Relaxed surfaces of Fe4Pt5Zn (P4/mmm)

Miller indices refer to the conventional cell with roughly a = 2.8 Å, c = 18.6 Å. A slab's termination, or an adsorbate's site, needn't be the most stable one. Unless it was free, the lattice is the bulk crystal's, which may come from another functional.

A (105) slab (16 Fe, 20 Pt and 4 Zn atoms, net moment 60 μB), relaxed in r2SCAN:
40
Lattice="2.7562 0 0 0 22.9586 0 0 0 20.8547" pbc="T T F"
Zn 0 7.911 6.859
Fe 0 12.502 6.984
Fe 0 17.102 6.988
Fe 0 21.695 7.045
Fe 0 3.328 7.098
Pt 1.378 5.597 7.191
Pt 1.378 10.238 7.186
Pt 1.378 14.801 7.279
Pt 1.378 19.4 7.3
Pt 1.378 1.038 7.363
Pt 1.378 7.977 9.133
Pt 1.378 12.52 9.189
Pt 1.378 17.104 9.205
Pt 1.378 3.336 9.299
Pt 1.378 21.702 9.259
Zn 0 5.685 9.37
Fe 0 10.228 9.402
Fe 0 14.826 9.479
Fe 0 19.413 9.496
Fe 0 1.056 9.575
Fe 0 8.667 11.28
Fe 0 13.268 11.359
Fe 0 17.855 11.375
Zn 0 4.038 11.485
Fe 0 22.454 11.452
Pt 1.378 6.387 11.555
Pt 1.378 10.979 11.595
Pt 1.378 15.578 11.65
Pt 1.378 1.746 11.722
Pt 1.378 20.161 11.666
Pt 1.378 8.685 13.491
Pt 1.378 13.281 13.554
Pt 1.378 17.88 13.576
Pt 1.378 4.126 13.664
Pt 1.378 22.444 13.669
Fe 0 6.395 13.757
Fe 0 10.986 13.809
Fe 0 15.579 13.867
Fe 0 20.18 13.871
Zn 0 1.812 13.996

A (105) slab with N added as an adsorbate (32 Fe, 1 N, 40 Pt and 8 Zn atoms, net moment 117.7 μB), relaxed in r2SCAN with the first 40 atoms held:
81
Lattice="5.5124 0 0 0 22.9586 0 0 0 20.8547" pbc="T T F"
Zn 0 7.911 5.609
Zn 2.756 7.911 5.609
Fe 0 12.502 5.734
Fe 2.756 12.502 5.734
Fe 0 17.102 5.738
Fe 2.756 17.102 5.738
Fe 0 3.328 5.848
Fe 2.756 3.328 5.848
Fe 0 21.695 5.795
Fe 2.756 21.695 5.795
Pt 1.378 5.597 5.941
Pt 4.134 5.597 5.941
Pt 1.378 10.238 5.936
Pt 4.134 10.238 5.936
Pt 1.378 14.801 6.029
Pt 4.134 14.801 6.029
Pt 1.378 1.038 6.113
Pt 4.134 1.038 6.113
Pt 1.378 19.4 6.05
Pt 4.134 19.4 6.05
Pt 1.378 7.977 7.883
Pt 4.134 7.977 7.883
Pt 1.378 12.52 7.939
Pt 4.134 12.52 7.939
Pt 1.378 3.336 8.049
Pt 4.134 3.336 8.049
Pt 1.378 17.104 7.955
Pt 4.134 17.104 7.955
Pt 1.378 21.702 8.009
Pt 4.134 21.702 8.009
Zn 0 5.685 8.12
Zn 2.756 5.685 8.12
Fe 0 10.228 8.152
Fe 2.756 10.228 8.152
Fe 0 14.826 8.229
Fe 2.756 14.826 8.229
Fe 0 19.413 8.246
Fe 2.756 19.413 8.246
Fe 0 1.056 8.325
Fe 2.756 1.056 8.325
Fe 2.758 8.669 10.026
Fe 5.51 8.669 10.026
Fe 2.768 13.266 10.101
Fe 5.501 13.266 10.101
Fe 0.022 17.843 10.14
Fe 2.734 17.843 10.14
Zn 0.001 4.043 10.23
Zn 2.756 4.043 10.23
Fe 0.001 22.457 10.212
Fe 2.755 22.457 10.212
Pt 1.378 6.393 10.301
Pt 4.134 6.4 10.304
Pt 1.378 10.982 10.342
Pt 4.134 10.976 10.345
Pt 1.378 15.551 10.375
Pt 4.134 15.577 10.428
Pt 1.378 20.154 10.414
Pt 4.134 20.168 10.402
Pt 1.378 1.759 10.459
Pt 4.134 1.762 10.46
Pt 1.378 8.707 12.234
Pt 4.134 8.75 12.243
Pt 1.378 13.3 12.274
Pt 4.134 13.307 12.295
Pt 4.134 17.961 12.296
Pt 1.378 4.213 12.404
Pt 4.134 4.212 12.403
Pt 1.378 18.167 12.424
Pt 1.378 22.587 12.436
Pt 4.134 22.606 12.433
Fe 2.761 6.464 12.507
Fe 5.508 6.464 12.507
Fe 0.05 11.026 12.559
Fe 2.706 11.026 12.559
Fe 2.785 20.367 12.598
Fe 5.484 20.367 12.598
Zn 0.003 1.946 12.744
Zn 2.753 1.946 12.744
Fe 0.009 15.613 12.658
Fe 2.748 15.613 12.658
N 1.378 16.508 13.509

A (105) slab with O added as an adsorbate (32 Fe, 1 O, 40 Pt and 8 Zn atoms, net moment 118.7 μB), relaxed in r2SCAN with the first 40 atoms held:
81
Lattice="5.5124 0 0 0 22.9586 0 0 0 20.8547" pbc="T T F"
Zn 0 7.911 5.609
Zn 2.756 7.911 5.609
Fe 0 12.502 5.734
Fe 2.756 12.502 5.734
Fe 0 17.102 5.738
Fe 2.756 17.102 5.738
Fe 0 3.328 5.848
Fe 2.756 3.328 5.848
Fe 0 21.695 5.795
Fe 2.756 21.695 5.795
Pt 1.378 5.597 5.941
Pt 4.134 5.597 5.941
Pt 1.378 10.238 5.936
Pt 4.134 10.238 5.936
Pt 1.378 14.801 6.029
Pt 4.134 14.801 6.029
Pt 1.378 1.038 6.113
Pt 4.134 1.038 6.113
Pt 1.378 19.4 6.05
Pt 4.134 19.4 6.05
Pt 1.378 7.977 7.883
Pt 4.134 7.977 7.883
Pt 1.378 12.52 7.939
Pt 4.134 12.52 7.939
Pt 1.378 3.336 8.049
Pt 4.134 3.336 8.049
Pt 1.378 17.104 7.955
Pt 4.134 17.104 7.955
Pt 1.378 21.702 8.009
Pt 4.134 21.702 8.009
Zn 0 5.685 8.12
Zn 2.756 5.685 8.12
Fe 0 10.228 8.152
Fe 2.756 10.228 8.152
Fe 0 14.826 8.229
Fe 2.756 14.826 8.229
Fe 0 19.413 8.246
Fe 2.756 19.413 8.246
Fe 0 1.056 8.325
Fe 2.756 1.056 8.325
Fe 2.759 8.668 10.026
Fe 5.51 8.668 10.026
Fe 2.764 13.268 10.101
Fe 5.505 13.268 10.101
Fe 0.022 17.839 10.134
Fe 2.734 17.839 10.134
Zn 0.001 4.043 10.232
Zn 2.756 4.043 10.232
Fe 0.002 22.457 10.217
Fe 2.754 22.457 10.217
Pt 1.378 6.395 10.302
Pt 4.134 6.4 10.303
Pt 1.378 10.978 10.337
Pt 4.134 10.978 10.341
Pt 1.378 15.557 10.392
Pt 4.134 15.582 10.436
Pt 1.378 20.145 10.409
Pt 4.134 20.175 10.393
Pt 1.378 1.763 10.458
Pt 4.134 1.765 10.458
Pt 1.378 8.724 12.235
Pt 4.134 8.761 12.243
Pt 1.378 13.306 12.269
Pt 4.134 13.303 12.294
Pt 4.134 18.003 12.281
Pt 1.378 4.233 12.404
Pt 4.134 4.233 12.404
Pt 1.378 18.211 12.396
Pt 1.378 22.619 12.445
Pt 4.134 22.635 12.441
Fe 2.76 6.482 12.507
Fe 5.509 6.482 12.507
Fe 0.044 11.038 12.554
Fe 2.712 11.038 12.554
Fe 2.785 20.396 12.589
Fe 5.483 20.396 12.589
Zn 0.003 1.976 12.745
Zn 2.753 1.976 12.745
Fe 2.785 15.631 12.673
Fe 5.483 15.631 12.673
O 1.378 16.459 13.613

A (105) slab (32 Fe, 40 Pt and 8 Zn atoms, net moment 118.1 μB), relaxed in r2SCAN with the first 40 atoms held:
80
Lattice="5.5124 0 0 0 22.9586 0 0 0 20.8547" pbc="T T F"
Zn 0 7.911 5.609
Zn 2.756 7.911 5.609
Fe 0 12.502 5.734
Fe 2.756 12.502 5.734
Fe 0 17.102 5.738
Fe 2.756 17.102 5.738
Fe 0 3.328 5.848
Fe 2.756 3.328 5.848
Fe 0 21.695 5.795
Fe 2.756 21.695 5.795
Pt 1.378 5.597 5.941
Pt 4.134 5.597 5.941
Pt 1.378 10.238 5.936
Pt 4.134 10.238 5.936
Pt 1.378 14.801 6.029
Pt 4.134 14.801 6.029
Pt 1.378 1.038 6.113
Pt 4.134 1.038 6.113
Pt 1.378 19.4 6.05
Pt 4.134 19.4 6.05
Pt 1.378 7.977 7.883
Pt 4.134 7.977 7.883
Pt 1.378 12.52 7.939
Pt 4.134 12.52 7.939
Pt 1.378 3.336 8.049
Pt 4.134 3.336 8.049
Pt 1.378 17.104 7.955
Pt 4.134 17.104 7.955
Pt 1.378 21.702 8.009
Pt 4.134 21.702 8.009
Zn 0 5.685 8.12
Zn 2.756 5.685 8.12
Fe 0 10.228 8.152
Fe 2.756 10.228 8.152
Fe 0 14.826 8.229
Fe 2.756 14.826 8.229
Fe 0 19.413 8.246
Fe 2.756 19.413 8.246
Fe 0 1.056 8.325
Fe 2.756 1.056 8.325
Fe 2.76 8.663 10.026
Fe 5.508 8.663 10.026
Fe 2.759 13.264 10.109
Fe 5.51 13.264 10.109
Fe 0.006 17.854 10.125
Fe 2.75 17.854 10.125
Zn 0 4.03 10.237
Zn 2.756 4.03 10.237
Fe 0 22.451 10.198
Fe 2.756 22.451 10.198
Pt 1.378 6.378 10.297
Pt 4.134 6.383 10.301
Pt 1.378 10.979 10.345
Pt 4.134 10.969 10.356
Pt 1.378 15.574 10.395
Pt 4.134 15.578 10.398
Pt 1.378 20.156 10.416
Pt 4.134 20.158 10.416
Pt 1.378 1.738 10.468
Pt 4.134 1.738 10.468
Pt 1.378 8.642 12.231
Pt 4.134 8.691 12.242
Pt 4.134 13.229 12.305
Pt 1.378 13.314 12.303
Pt 1.378 17.854 12.331
Pt 4.134 17.885 12.319
Pt 1.378 4.113 12.413
Pt 4.134 4.108 12.412
Pt 1.378 22.434 12.412
Pt 4.134 22.432 12.413
Fe 2.761 6.376 12.498
Fe 5.507 6.376 12.498
Fe 0.077 10.972 12.565
Fe 2.679 10.972 12.565
Fe 2.798 15.566 12.612
Fe 5.471 15.566 12.612
Fe 0.003 20.171 12.62
Fe 2.754 20.171 12.62
Zn 0.001 1.8 12.741
Zn 2.755 1.8 12.741
